Relaxed structures: Imma Zn2SnO4(001) [spinel (100)] on I-42d CdSnAs2(100)

2 cells of Zn2SnO4(001) on 1 of CdSnAs2(100), with [100] along [010]; the film is strained by +2.3% and −3.9% in the plane and +1.1% along its normal. The learned potential PET-MAD placed the film on the substrate, for up to three pairs of terminations. DFT then relaxed up to 6 Å on each side of the interface, with the rest of the substrate held and the rest of the film rigid, and the same atoms of each slab alone.

The interface (32 As, 16 Cd, 96 O, 40 Sn and 48 Zn atoms), relaxed in r2SCAN+rVV10:
232
Lattice="6.1211 0 0 0 11.989 0 0 0 64" pbc="T T F"
As 5.055 0.548 6.861
As 0.711 10.831 6.983
Sn 2.974 11.752 8.446
Sn 5.608 8.914 8.486
Cd 5.687 2.386 8.629
Cd 3.647 6.797 8.844
As 1.674 1.538 9.908
As 4.612 4.514 9.859
As 1.381 7.628 9.871
As 4.464 10.509 10.207
Sn 0.055 5.991 11.44
Cd 0.074 0.067 11.467
Sn 3.084 3.046 11.474
Cd 2.955 8.915 11.566
As 4.563 1.499 13.011
As 1.53 4.496 12.984
As 4.618 7.493 13.011
As 1.53 10.49 13.039
Sn 3.061 0 14.541
Cd 0 2.997 14.541
Cd 3.061 5.995 14.541
Sn 0 8.992 14.541
As 4.591 10.49 16.044
As 1.558 1.499 16.072
As 4.591 4.496 16.099
As 1.503 7.493 16.072
Cd 0 0 17.602
Sn 3.061 2.997 17.602
Sn 0 5.995 17.602
Cd 3.061 8.992 17.602
As 4.563 1.499 19.132
As 1.53 4.496 19.105
As 4.618 7.493 19.132
As 1.53 10.49 19.16
Sn 3.061 0 20.662
Cd 0 2.997 20.662
Cd 3.061 5.995 20.662
Sn 0 8.992 20.662
As 1.558 1.499 22.193
As 4.591 4.496 22.22
As 1.503 7.493 22.193
As 4.591 10.49 22.165
Cd 0 0 23.723
Sn 3.061 2.997 23.723
Sn 0 5.995 23.723
Cd 3.061 8.992 23.723
As 1.53 4.496 25.226
As 4.563 1.499 25.253
As 4.618 7.493 25.253
As 1.53 10.49 25.281
Cd 2.844 6.218 26.714
Cd 0.153 2.849 26.75
Sn 6.084 9.091 26.813
Sn 3.047 11.934 26.82
As 4.489 4.499 27.793
As 1.565 1.382 28.421
As 1.505 7.698 28.431
As 4.776 10.759 28.451
Sn 0.013 5.745 29.334
Sn 3.438 2.862 29.543
Cd 3.673 8.758 29.703
Cd 5.615 1.152 30.262
As 1.388 4.053 30.661
As 4.489 6.689 31.197
Zn 2.393 5.738 32.094
O 6.065 0.933 32.456
Zn 1.574 11.906 32.549
O 5.334 7.191 32.772
O 5.308 10.023 32.787
Zn 0.774 2.846 32.871
Zn 3.883 2.917 33.04
O 5.366 3.999 33.036
Zn 0.602 8.743 33.003
Zn 3.812 8.854 32.953
O 2.221 7.472 33.113
O 2.205 10.203 33.07
O 2.592 1.475 33.152
O 2.355 4.212 33.333
Zn 5.243 11.657 33.802
Zn 5.365 5.608 34.049
O 3.715 8.791 35.126
O 0.918 11.813 35.093
Sn 2.375 1.314 35.213
O 0.908 2.752 35.223
O 0.859 5.792 35.246
O 3.73 5.822 35.247
Sn 2.279 7.289 35.174
O 0.831 8.786 35.162
Sn 2.28 10.278 35.167
O 3.769 11.75 35.153
O 3.777 2.798 35.304
Sn 2.308 4.277 35.309
Zn 5.423 2.789 36.41
Zn 5.335 8.797 36.368
O 2.298 7.215 37.224
O 2.301 10.382 37.206
O 2.327 1.167 37.255
O 2.3 4.423 37.32
Zn 0.767 5.826 37.395
Zn 3.841 5.824 37.388
Zn 0.785 11.788 37.369
Zn 3.849 11.768 37.375
O 5.385 1.176 37.528
O 5.374 4.406 37.531
O 5.358 7.216 37.526
O 5.371 10.386 37.516
Zn 2.311 2.793 38.368
Zn 2.311 8.788 38.368
Sn 5.372 1.295 39.565
O 0.691 2.793 39.578
O 3.931 2.794 39.579
Sn 5.372 4.292 39.566
O 0.691 5.791 39.552
O 3.931 5.791 39.552
Sn 5.372 7.289 39.565
O 0.691 8.788 39.578
O 3.931 8.788 39.579
Sn 5.372 10.287 39.566
O 0.691 11.785 39.552
O 3.931 11.785 39.552
Zn 2.311 5.79 40.762
Zn 2.311 11.785 40.762
O 5.372 1.394 41.611
O 5.372 4.192 41.611
O 5.372 7.389 41.611
O 5.372 10.187 41.611
Zn 0.781 2.793 41.753
Zn 3.841 2.793 41.753
Zn 0.781 8.787 41.753
Zn 3.841 8.787 41.753
O 2.311 1.393 41.895
O 2.311 4.193 41.895
O 2.311 7.388 41.895
O 2.311 10.187 41.895
Zn 5.372 5.791 42.745
Zn 5.372 11.785 42.745
Sn 2.311 1.295 43.942
O 0.871 2.794 43.928
O 3.752 2.794 43.928
Sn 2.311 4.292 43.941
Sn 2.311 7.289 43.942
O 0.871 8.788 43.928
O 3.752 8.788 43.928
Sn 2.311 10.287 43.941
O 0.871 5.791 43.955
O 3.752 5.791 43.955
O 0.871 11.785 43.955
O 3.752 11.785 43.955
Zn 5.372 2.793 45.138
Zn 5.372 8.788 45.138
O 2.311 1.195 45.988
O 2.311 4.392 45.988
O 2.311 7.19 45.988
O 2.311 10.386 45.988
Zn 0.781 5.79 46.129
Zn 3.842 5.79 46.13
Zn 0.781 11.785 46.129
Zn 3.842 11.784 46.13
O 5.372 1.195 46.272
O 5.372 4.391 46.272
O 5.372 7.19 46.272
O 5.372 10.385 46.272
Zn 2.311 2.793 47.121
Zn 2.311 8.788 47.121
Sn 5.372 1.295 48.317
O 0.691 2.793 48.331
O 3.931 2.794 48.331
Sn 5.372 4.292 48.319
O 0.691 5.791 48.304
O 3.931 5.791 48.304
Sn 5.372 7.289 48.317
O 0.691 8.788 48.331
O 3.931 8.788 48.331
Sn 5.372 10.287 48.319
O 0.691 11.785 48.304
O 3.931 11.785 48.304
Zn 2.311 5.79 49.514
Zn 2.311 11.785 49.514
O 5.372 1.394 50.364
O 5.372 4.192 50.364
O 5.372 7.389 50.364
O 5.372 10.187 50.364
Zn 0.781 2.793 50.506
Zn 3.841 2.793 50.506
Zn 0.781 8.787 50.506
Zn 3.841 8.787 50.506
O 2.311 1.393 50.648
O 2.311 4.193 50.648
O 2.311 7.388 50.648
O 2.311 10.187 50.648
Zn 5.372 5.791 51.497
Zn 5.372 11.785 51.497
O 0.881 2.792 52.644
O 3.74 2.793 52.645
O 0.881 8.786 52.644
O 3.74 8.788 52.645
Sn 2.311 1.294 52.695
Sn 2.311 4.291 52.695
O 0.879 5.79 52.708
O 3.742 5.79 52.706
Sn 2.311 7.289 52.695
Sn 2.311 10.285 52.695
O 0.879 11.784 52.708
O 3.742 11.784 52.706
Zn 5.371 2.792 53.795
Zn 5.371 8.786 53.795
O 2.309 1.217 54.755
O 2.309 4.365 54.755
O 2.309 7.212 54.755
O 2.309 10.36 54.755
O 5.369 1.192 54.887
O 5.368 4.392 54.888
Zn 0.81 5.789 54.886
Zn 3.806 5.789 54.888
O 5.369 7.186 54.887
O 5.368 10.387 54.888
Zn 0.81 11.783 54.886
Zn 3.806 11.783 54.888
Zn 2.31 2.791 55.978
Zn 2.31 8.785 55.978
Sn 5.37 1.299 56.896
Sn 5.37 4.283 56.896
Sn 5.37 7.294 56.896
Sn 5.37 10.278 56.896
O 0.619 2.792 57.133
O 3.999 2.79 57.136
O 0.593 5.788 57.059
O 4.024 5.788 57.059
O 0.619 8.786 57.133
O 3.999 8.785 57.136
O 0.593 11.782 57.059
O 4.024 11.782 57.059

The strained slab of Imma Zn2SnO4(001) [spinel (100)] alone (96 O, 24 Sn and 48 Zn atoms), relaxed in r2SCAN+rVV10:
168
Lattice="6.1211 0 0 0 11.989 0 0 0 38.4" pbc="T T F"
O 5.87 1.155 6.961
O 4.927 4.17 6.99
O 5.879 7.145 6.96
O 4.923 10.165 6.988
Zn 3.534 2.947 7.122
Zn 1.179 5.944 7.119
Zn 3.526 8.946 7.118
Zn 1.167 11.94 7.126
O 2.761 1.206 7.433
O 1.899 4.162 7.412
O 2.767 7.2 7.433
O 1.893 10.159 7.411
Zn 0.223 2.954 7.462
Zn 0.219 8.947 7.46
Zn 4.527 5.955 7.657
Zn 4.515 11.95 7.65
O 0.934 5.845 9.441
O 0.932 11.841 9.442
Sn 2.351 1.314 9.524
O 0.832 2.759 9.476
O 3.704 2.844 9.469
Sn 2.237 4.291 9.524
O 3.714 5.745 9.509
Sn 2.351 7.308 9.522
O 0.829 8.752 9.474
O 3.702 8.839 9.469
Sn 2.233 10.285 9.524
O 3.712 11.738 9.508
Zn 5.327 2.805 10.698
Zn 5.324 8.799 10.698
O 2.311 1.205 11.556
O 2.257 4.401 11.556
Zn 0.742 5.825 11.649
O 2.31 7.201 11.555
O 2.256 10.395 11.556
Zn 3.821 5.776 11.679
Zn 0.744 11.819 11.652
Zn 3.822 11.77 11.678
O 5.346 1.205 11.819
O 5.35 4.402 11.821
O 5.344 7.2 11.819
O 5.35 10.396 11.821
Zn 2.292 2.803 12.669
Zn 2.292 8.798 12.669
Sn 5.352 1.305 13.865
O 0.671 2.803 13.879
O 3.911 2.803 13.879
Sn 5.352 4.302 13.866
O 0.671 5.801 13.852
O 3.912 5.801 13.852
Sn 5.352 7.299 13.865
O 0.671 8.798 13.879
O 3.911 8.798 13.879
Sn 5.352 10.296 13.866
O 0.671 11.795 13.852
O 3.912 11.795 13.852
Zn 2.291 5.8 15.062
Zn 2.291 11.795 15.062
O 5.352 1.404 15.912
O 5.352 4.202 15.912
O 5.352 7.399 15.912
O 5.352 10.197 15.912
Zn 0.761 2.803 16.053
Zn 3.821 2.803 16.053
Zn 0.761 8.797 16.053
Zn 3.821 8.797 16.053
O 2.292 1.403 16.196
O 2.291 4.202 16.196
O 2.292 7.398 16.196
O 2.291 10.197 16.196
Zn 5.352 5.801 17.045
Zn 5.352 11.795 17.045
Sn 2.291 1.305 18.242
O 0.851 2.803 18.228
O 3.732 2.803 18.228
Sn 2.291 4.302 18.241
Sn 2.291 7.299 18.242
O 0.851 8.798 18.228
O 3.732 8.798 18.228
Sn 2.291 10.296 18.241
O 0.851 5.801 18.255
O 3.732 5.8 18.255
O 0.851 11.795 18.255
O 3.732 11.795 18.255
Zn 5.352 2.803 19.438
Zn 5.352 8.797 19.438
O 2.291 1.205 20.288
O 2.292 4.401 20.288
O 2.291 7.199 20.288
O 2.292 10.396 20.288
Zn 0.761 5.8 20.43
Zn 3.822 5.8 20.43
Zn 0.761 11.794 20.43
Zn 3.822 11.794 20.43
O 5.352 1.205 20.572
O 5.352 4.401 20.572
O 5.352 7.2 20.572
O 5.352 10.395 20.572
Zn 2.292 2.803 21.421
Zn 2.292 8.798 21.421
Sn 5.352 1.305 22.617
O 0.671 2.803 22.631
O 3.911 2.803 22.631
Sn 5.352 4.302 22.619
O 0.671 5.801 22.605
O 3.912 5.801 22.604
Sn 5.352 7.299 22.617
O 0.671 8.798 22.631
O 3.911 8.798 22.631
Sn 5.352 10.296 22.619
O 0.671 11.795 22.605
O 3.912 11.795 22.604
Zn 2.291 5.8 23.815
Zn 2.291 11.795 23.815
O 5.352 1.404 24.664
O 5.352 4.202 24.664
O 5.352 7.399 24.664
O 5.352 10.197 24.664
Zn 0.761 2.803 24.806
Zn 3.821 2.803 24.806
Zn 0.761 8.797 24.806
Zn 3.821 8.797 24.806
O 2.292 1.403 24.948
O 2.291 4.202 24.948
O 2.292 7.398 24.948
O 2.291 10.197 24.948
Zn 5.352 5.801 25.797
Zn 5.352 11.795 25.797
O 0.861 2.801 26.944
O 3.72 2.803 26.945
O 0.861 8.796 26.944
O 3.72 8.797 26.945
Sn 2.292 1.304 26.995
Sn 2.291 4.301 26.995
O 0.859 5.799 27.008
O 3.723 5.8 27.006
Sn 2.292 7.298 26.995
Sn 2.291 10.295 26.995
O 0.859 11.794 27.008
O 3.723 11.794 27.006
Zn 5.351 2.801 28.095
Zn 5.351 8.796 28.095
O 2.289 1.227 29.056
O 2.289 4.375 29.056
O 2.289 7.221 29.056
O 2.289 10.37 29.056
O 5.349 1.201 29.188
O 5.348 4.402 29.188
Zn 0.79 5.798 29.186
Zn 3.786 5.799 29.189
O 5.349 7.196 29.188
O 5.348 10.396 29.188
Zn 0.79 11.793 29.186
Zn 3.786 11.793 29.189
Zn 2.29 2.801 30.279
Zn 2.29 8.795 30.279
Sn 5.35 1.309 31.197
Sn 5.35 4.293 31.196
Sn 5.35 7.304 31.197
Sn 5.35 10.287 31.196
O 0.599 2.801 31.433
O 3.979 2.8 31.436
O 0.574 5.798 31.359
O 4.004 5.798 31.359
O 0.599 8.796 31.433
O 3.979 8.795 31.436
O 0.574 11.792 31.359
O 4.004 11.792 31.359

The interface (32 As, 16 Cd, 96 O, 40 Sn and 48 Zn atoms), relaxed in r2SCAN+rVV10:
232
Lattice="6.1211 0 0 0 11.989 0 0 0 64" pbc="T T F"
As 5.055 0.548 6.512
As 0.711 10.831 6.634
Sn 5.608 8.914 8.137
Sn 2.974 11.752 8.097
Cd 5.687 2.386 8.281
Cd 3.647 6.797 8.495
As 4.612 4.514 9.51
As 1.381 7.628 9.522
As 1.674 1.538 9.559
As 4.464 10.509 9.858
Cd 0.074 0.067 11.118
Sn 3.084 3.046 11.125
Sn 0.055 5.991 11.091
Cd 2.955 8.915 11.217
As 1.53 4.496 12.635
As 4.563 1.499 12.662
As 4.618 7.493 12.662
As 1.53 10.49 12.69
Sn 3.061 0 14.193
Cd 0 2.997 14.193
Cd 3.061 5.995 14.193
Sn 0 8.992 14.193
As 1.558 1.499 15.723
As 1.503 7.493 15.723
As 4.591 10.49 15.695
As 4.591 4.496 15.75
Cd 0 0 17.253
Sn 3.061 2.997 17.253
Sn 0 5.995 17.253
Cd 3.061 8.992 17.253
As 4.563 1.499 18.783
As 1.53 4.496 18.756
As 4.618 7.493 18.783
As 1.53 10.49 18.811
Sn 3.061 0 20.314
Cd 0 2.997 20.314
Cd 3.061 5.995 20.314
Sn 0 8.992 20.314
As 1.558 1.499 21.844
As 1.503 7.493 21.844
As 4.591 10.49 21.816
As 4.591 4.496 21.871
Cd 0 0 23.374
Sn 3.061 2.997 23.374
Sn 0 5.995 23.374
Cd 3.061 8.992 23.374
As 4.563 1.499 24.904
As 1.53 4.496 24.877
As 4.618 7.493 24.904
As 1.53 10.49 24.932
Cd 0.265 2.741 26.339
Cd 2.967 6.097 26.417
Sn 6.045 9.109 26.433
Sn 3.061 11.933 26.514
As 4.644 4.333 27.416
As 1.387 7.603 27.927
As 1.621 1.446 28.154
As 4.732 10.671 28.169
Sn 0.098 5.622 29.028
Cd 3.401 8.66 29.217
Sn 3.501 2.914 29.295
Cd 5.707 1.113 29.888
As 4.105 6.411 30.474
As 2.166 4.844 30.629
O 5.759 1.162 32.182
O 6.067 4.167 32.909
O 3.284 10.198 32.9
O 6.045 10.233 32.936
Sn 4.683 5.74 33.037
O 3.281 1.215 33.099
Sn 4.668 2.708 33.061
O 3.303 4.181 33.064
O 6.059 7.263 33.053
Sn 4.631 11.691 33.076
O 3.299 7.269 33.229
Sn 4.683 8.727 33.234
Zn 1.59 4.199 34.144
Zn 1.603 10.172 34.128
O 4.78 2.562 35.077
O 4.77 5.768 35.093
Zn 0.187 7.177 35.149
O 4.742 11.807 35.088
Zn 3.113 1.215 35.154
Zn 3.204 7.165 35.248
O 4.754 8.637 35.23
O 1.611 2.598 35.339
O 1.615 11.777 35.329
Zn 0.081 1.186 35.363
O 1.662 5.756 35.353
O 1.658 8.631 35.352
Zn 4.745 4.2 36.207
Zn 4.745 10.23 36.292
O 3.115 1.202 37.344
O 0.245 1.198 37.407
Sn 1.685 2.708 37.395
O 0.232 4.181 37.425
O 3.114 4.193 37.403
Sn 1.658 5.693 37.392
O 0.234 7.191 37.381
O 3.096 7.191 37.377
Sn 1.658 8.691 37.387
O 0.243 10.214 37.444
O 3.105 10.199 37.426
Sn 1.69 11.687 37.397
Zn 4.732 1.201 38.584
Zn 4.732 7.195 38.584
O 1.672 2.799 39.434
O 1.672 5.597 39.434
O 1.672 8.794 39.434
O 1.672 11.591 39.434
Zn 0.141 4.198 39.576
Zn 3.202 4.197 39.576
Zn 0.141 10.192 39.576
Zn 3.202 10.192 39.576
O 4.733 2.798 39.718
O 4.732 5.597 39.718
O 4.733 8.793 39.718
O 4.732 11.592 39.718
Zn 1.672 1.201 40.567
Zn 1.672 7.196 40.567
O 0.052 1.201 41.777
O 3.292 1.201 41.778
Sn 4.732 2.7 41.765
O 0.052 4.198 41.751
O 3.292 4.198 41.75
Sn 4.732 5.697 41.763
O 0.052 7.195 41.777
O 3.292 7.196 41.778
Sn 4.732 8.694 41.765
O 0.052 10.193 41.751
O 3.292 10.193 41.75
Sn 4.732 11.691 41.763
Zn 1.672 4.198 42.961
Zn 1.672 10.193 42.961
O 4.732 2.6 43.81
O 4.732 5.796 43.81
O 4.732 8.594 43.81
O 4.732 11.791 43.81
Zn 0.142 1.2 43.952
Zn 3.202 1.2 43.952
Zn 0.142 7.195 43.952
Zn 3.202 7.195 43.952
O 1.672 2.6 44.094
O 1.672 5.795 44.094
O 1.672 8.595 44.094
O 1.672 11.79 44.094
Zn 4.732 4.198 44.943
Zn 4.732 10.193 44.943
O 0.232 1.201 46.127
O 3.112 1.201 46.127
Sn 1.672 2.7 46.14
Sn 1.672 5.697 46.141
O 0.232 7.196 46.127
O 3.112 7.196 46.127
Sn 1.672 8.694 46.14
Sn 1.672 11.691 46.141
O 0.231 4.198 46.154
O 3.112 4.198 46.153
O 0.231 10.193 46.154
O 3.112 10.193 46.153
Zn 4.732 1.201 47.337
Zn 4.732 7.195 47.337
O 1.672 2.799 48.187
O 1.672 5.597 48.186
O 1.672 8.794 48.187
O 1.672 11.591 48.186
Zn 0.141 4.198 48.328
Zn 3.202 4.197 48.328
Zn 0.141 10.192 48.328
Zn 3.202 10.192 48.328
O 4.733 2.798 48.47
O 4.732 5.597 48.47
O 4.733 8.793 48.47
O 4.732 11.592 48.47
Zn 1.672 1.201 49.319
Zn 1.672 7.196 49.319
O 0.052 1.201 50.53
O 3.292 1.201 50.53
Sn 4.732 2.7 50.517
O 0.052 4.198 50.503
O 3.292 4.198 50.503
Sn 4.732 5.697 50.516
O 0.052 7.195 50.53
O 3.292 7.196 50.53
Sn 4.732 8.694 50.517
O 0.052 10.193 50.503
O 3.292 10.193 50.503
Sn 4.732 11.691 50.516
Zn 1.672 4.198 51.713
Zn 1.672 10.193 51.713
O 4.732 2.6 52.562
O 4.732 5.796 52.563
O 4.732 8.594 52.562
O 4.732 11.791 52.563
Zn 0.142 1.2 52.704
Zn 3.202 1.2 52.704
Zn 0.142 7.195 52.704
Zn 3.202 7.195 52.704
O 1.671 2.593 52.819
O 1.671 5.804 52.819
O 1.671 8.587 52.819
O 1.671 11.798 52.819
Zn 4.733 4.197 53.684
Zn 4.733 10.192 53.684
O 0.274 1.199 54.922
O 3.07 1.2 54.919
Sn 1.672 2.716 54.857
O 0.243 4.197 54.869
O 3.1 4.197 54.867
Sn 1.673 5.678 54.858
O 0.274 7.194 54.922
O 3.07 7.195 54.919
Sn 1.672 8.711 54.857
O 0.243 10.191 54.869
O 3.1 10.191 54.867
Sn 1.673 11.672 54.858
Zn 4.728 1.2 56.25
Zn 4.728 7.194 56.25
O 1.667 2.92 56.98
Zn 6.069 4.197 57.047
O 1.669 5.474 56.982
O 1.667 8.915 56.98
Zn 6.069 10.191 57.047
O 1.669 11.469 56.982
Zn 3.391 4.197 57.052
Zn 3.391 10.192 57.052
O 4.73 2.807 57.215
O 4.731 5.587 57.214
O 4.73 8.801 57.215
O 4.731 11.581 57.214
Zn 1.653 1.2 57.482
Zn 1.653 7.194 57.482

The strained slab of Imma Zn2SnO4(001) [spinel (100)] alone (96 O, 24 Sn and 48 Zn atoms), relaxed in r2SCAN+rVV10:
168
Lattice="6.1211 0 0 0 11.989 0 0 0 38.4" pbc="T T F"
O 3.355 4.196 6.942
O 6.096 4.196 6.942
O 3.355 10.19 6.942
O 6.097 10.19 6.942
O 3.382 1.198 7
O 6.069 1.198 7
O 3.382 7.193 7
O 6.069 7.193 7
Sn 4.726 2.704 7.166
Sn 4.726 5.687 7.167
Sn 4.726 8.699 7.166
Sn 4.726 11.681 7.166
Zn 1.665 4.196 8.106
Zn 1.665 10.19 8.107
Zn 0.167 1.199 9.186
Zn 3.164 1.199 9.185
O 4.726 2.601 9.171
O 4.726 5.791 9.171
Zn 0.166 7.193 9.186
Zn 3.164 7.193 9.185
O 4.726 8.595 9.171
O 4.726 11.785 9.171
O 1.665 2.622 9.318
O 1.665 5.77 9.318
O 1.665 8.617 9.318
O 1.665 11.764 9.318
Zn 4.726 4.196 10.283
Zn 4.726 10.19 10.283
O 0.235 1.199 11.359
O 3.097 1.199 11.359
Sn 1.666 2.697 11.377
O 0.239 4.196 11.418
O 3.093 4.196 11.418
Sn 1.666 5.696 11.377
O 0.235 7.194 11.359
O 3.097 7.194 11.359
Sn 1.666 8.692 11.377
O 0.239 10.191 11.418
O 3.093 10.191 11.418
Sn 1.666 11.69 11.377
Zn 4.727 1.2 12.57
Zn 4.727 7.194 12.57
O 1.667 2.798 13.42
O 1.667 5.596 13.42
O 1.667 8.793 13.42
O 1.667 11.59 13.42
Zn 0.136 4.197 13.561
Zn 3.197 4.196 13.562
Zn 0.136 10.191 13.561
Zn 3.197 10.191 13.562
O 4.727 2.797 13.704
O 4.727 5.596 13.704
O 4.727 8.792 13.704
O 4.727 11.591 13.704
Zn 1.667 1.2 14.553
Zn 1.667 7.194 14.553
O 0.046 4.197 15.736
O 3.287 4.197 15.736
Sn 4.727 5.696 15.749
O 0.046 10.192 15.736
O 3.287 10.192 15.736
Sn 4.727 11.69 15.749
O 0.047 1.2 15.763
O 3.287 1.2 15.763
Sn 4.727 2.699 15.751
O 0.047 7.194 15.763
O 3.287 7.194 15.763
Sn 4.727 8.693 15.751
Zn 1.667 4.197 16.946
Zn 1.667 10.191 16.946
O 4.727 2.599 17.796
O 4.727 5.795 17.796
O 4.727 8.593 17.796
O 4.727 11.79 17.796
Zn 0.136 1.199 17.938
Zn 3.197 1.199 17.938
Zn 0.136 7.194 17.938
Zn 3.197 7.194 17.938
O 1.666 2.599 18.08
O 1.667 5.794 18.08
O 1.666 8.594 18.08
O 1.667 11.789 18.08
Zn 4.727 4.197 18.929
Zn 4.727 10.192 18.929
O 0.226 1.2 20.112
O 3.107 1.2 20.113
Sn 1.666 2.699 20.125
O 0.226 4.197 20.14
O 3.107 4.197 20.139
Sn 1.667 5.696 20.127
O 0.226 7.194 20.112
O 3.107 7.194 20.113
Sn 1.666 8.693 20.125
O 0.226 10.192 20.14
O 3.107 10.191 20.139
Sn 1.667 11.69 20.127
Zn 4.727 1.2 21.323
Zn 4.727 7.194 21.323
O 1.667 2.798 22.172
O 1.667 5.596 22.172
O 1.667 8.793 22.172
O 1.667 11.59 22.172
Zn 0.136 4.197 22.314
Zn 3.197 4.196 22.314
Zn 0.136 10.191 22.314
Zn 3.197 10.191 22.314
O 4.727 2.797 22.456
O 4.727 5.596 22.456
O 4.727 8.792 22.456
O 4.727 11.591 22.456
Zn 1.667 1.2 23.305
Zn 1.667 7.194 23.305
O 0.047 1.2 24.515
O 3.287 1.2 24.516
Sn 4.727 2.699 24.503
O 0.046 4.197 24.489
O 3.287 4.197 24.489
Sn 4.727 5.696 24.502
O 0.047 7.194 24.515
O 3.287 7.194 24.516
Sn 4.727 8.693 24.503
O 0.046 10.192 24.489
O 3.287 10.192 24.489
Sn 4.727 11.69 24.502
Zn 1.667 4.197 25.699
Zn 1.667 10.191 25.699
O 4.727 2.599 26.548
O 4.727 5.795 26.549
O 4.727 8.593 26.548
O 4.727 11.79 26.549
Zn 0.136 1.199 26.69
Zn 3.197 1.199 26.69
Zn 0.136 7.194 26.69
Zn 3.197 7.194 26.69
O 1.666 2.592 26.805
O 1.666 5.803 26.804
O 1.666 8.586 26.805
O 1.666 11.797 26.804
Zn 4.728 4.196 27.669
Zn 4.728 10.191 27.669
Sn 1.667 2.715 28.843
Sn 1.667 5.676 28.844
Sn 1.667 8.71 28.843
Sn 1.667 11.671 28.844
O 0.269 1.198 28.908
O 3.064 1.199 28.905
O 0.238 4.196 28.855
O 3.095 4.196 28.853
O 0.269 7.192 28.908
O 3.064 7.194 28.905
O 0.238 10.19 28.855
O 3.095 10.19 28.853
Zn 4.723 1.199 30.236
Zn 4.723 7.193 30.236
O 1.662 2.919 30.966
Zn 3.386 4.196 31.038
Zn 6.063 4.196 31.033
O 1.664 5.473 30.968
O 1.662 8.914 30.966
Zn 3.386 10.191 31.038
Zn 6.063 10.19 31.033
O 1.664 11.468 30.968
O 4.724 2.806 31.201
O 4.726 5.586 31.2
O 4.724 8.8 31.201
O 4.726 11.58 31.2
Zn 1.647 1.199 31.468
Zn 1.647 7.193 31.468
